Relaxed surfaces of In4SeS5 (Pmmn)

Miller indices refer to the conventional cell with roughly a = 7.9 Å, b = 10.4 Å, c = 6.2 Å. A slab's termination, or an adsorbate's site, needn't be the most stable one. Unless it was free, the lattice is the bulk crystal's, which may come from another functional.

A (021) slab (48 In, 60 S and 12 Se atoms), relaxed in r2SCAN+rVV10 with the first 44 atoms held:
120
Lattice="15.5187 0 0 0 15.958 0 0 0 26.1192" pbc="T T F"
S 0.03 13.876 11.096
S 3.849 13.876 11.096
S 7.79 13.876 11.096
S 11.609 13.876 11.096
S 1.94 10.372 11.543
S 9.699 10.372 11.543
Se 5.82 10.481 11.451
Se 13.579 10.481 11.451
S 0.03 6.735 12.1
S 3.849 6.735 12.1
S 7.79 6.735 12.1
S 11.609 6.735 12.1
In 5.82 5.152 12.445
In 13.579 5.152 12.445
In 3.891 9.169 12.548
In 7.748 9.169 12.548
In 11.65 9.169 12.548
In 15.508 9.169 12.548
In 1.94 13.007 12.549
In 9.699 13.007 12.549
In 0.011 1.135 12.594
In 3.868 1.135 12.594
In 7.771 1.135 12.594
In 11.628 1.135 12.594
In 5.82 13.255 12.594
In 13.579 13.255 12.594
In 1.94 5.152 12.698
In 9.699 5.152 12.698
S 3.91 3.569 13.043
S 7.729 3.569 13.043
S 11.669 3.569 13.043
S 15.488 3.569 13.043
S 5.82 15.89 13.6
S 13.579 15.89 13.6
Se 1.94 15.781 13.691
Se 9.699 15.781 13.691
S 3.91 12.386 14.046
S 7.729 12.386 14.046
S 11.669 12.386 14.046
S 15.488 12.386 14.046
S 0.03 9.179 15.023
S 3.849 9.179 15.023
S 7.79 9.179 15.023
S 11.609 9.179 15.023
S 0.213 2.419 7.092
S 11.426 2.419 7.092
Se 5.82 14.892 7.335
Se 13.579 14.966 7.324
S 1.942 14.969 7.619
S 9.697 14.969 7.619
S 0.022 11.468 7.965
S 3.841 11.456 7.976
S 7.798 11.456 7.976
S 11.617 11.468 7.965
In 13.579 1.718 8.114
In 5.82 1.857 8.201
S 0.013 8.292 8.402
S 3.868 8.291 8.387
S 7.771 8.291 8.387
S 11.626 8.292 8.402
In 3.899 13.885 8.636
In 7.74 13.885 8.636
In 11.665 13.891 8.636
In 15.493 13.891 8.636
In 1.658 1.34 8.77
In 9.981 1.34 8.77
In 5.82 10.028 8.753
In 13.579 10.023 8.756
In 1.933 10.03 8.883
In 9.707 10.03 8.883
In 0.016 6.166 9.544
In 11.623 6.166 9.544
In 3.857 6.2 9.568
In 7.782 6.2 9.568
Se 1.952 4.536 9.76
Se 9.687 4.536 9.76
S 5.82 4.74 9.797
S 13.579 4.707 9.772
S 3.815 1.381 10.05
S 7.824 1.381 10.05
S 11.933 1.131 10.207
S 15.225 1.131 10.207
Se 13.579 5.802 15.079
S 1.995 5.802 15.192
S 9.644 5.802 15.192
Se 5.82 5.887 15.178
In 5.82 0.289 16.307
In 13.579 0.613 16.3
In 3.881 4.543 16.28
In 7.758 4.543 16.28
In 1.913 0.475 16.415
In 9.726 0.475 16.415
In 0.052 4.89 16.52
In 11.587 4.89 16.52
In 13.579 8.236 16.489
In 1.879 8.299 16.529
In 9.76 8.299 16.529
In 5.82 8.462 16.501
S 3.922 2.081 16.563
S 7.717 2.081 16.563
In 3.878 12.316 16.553
In 7.761 12.316 16.553
In 11.671 12.42 16.563
In 15.487 12.42 16.563
S 0.036 2.354 16.725
S 11.603 2.354 16.725
S 3.871 14.801 17.095
S 7.768 14.801 17.095
S 11.684 14.941 17.07
S 15.474 14.941 17.07
S 5.82 11.098 17.482
S 13.579 11.155 17.451
Se 1.906 11.1 17.657
Se 9.734 11.1 17.657
S 11.648 7.091 17.879
S 15.51 7.091 17.879
S 3.844 7.673 18.117
S 7.795 7.673 18.117
S 3.738 5.656 18.51
S 7.901 5.656 18.51
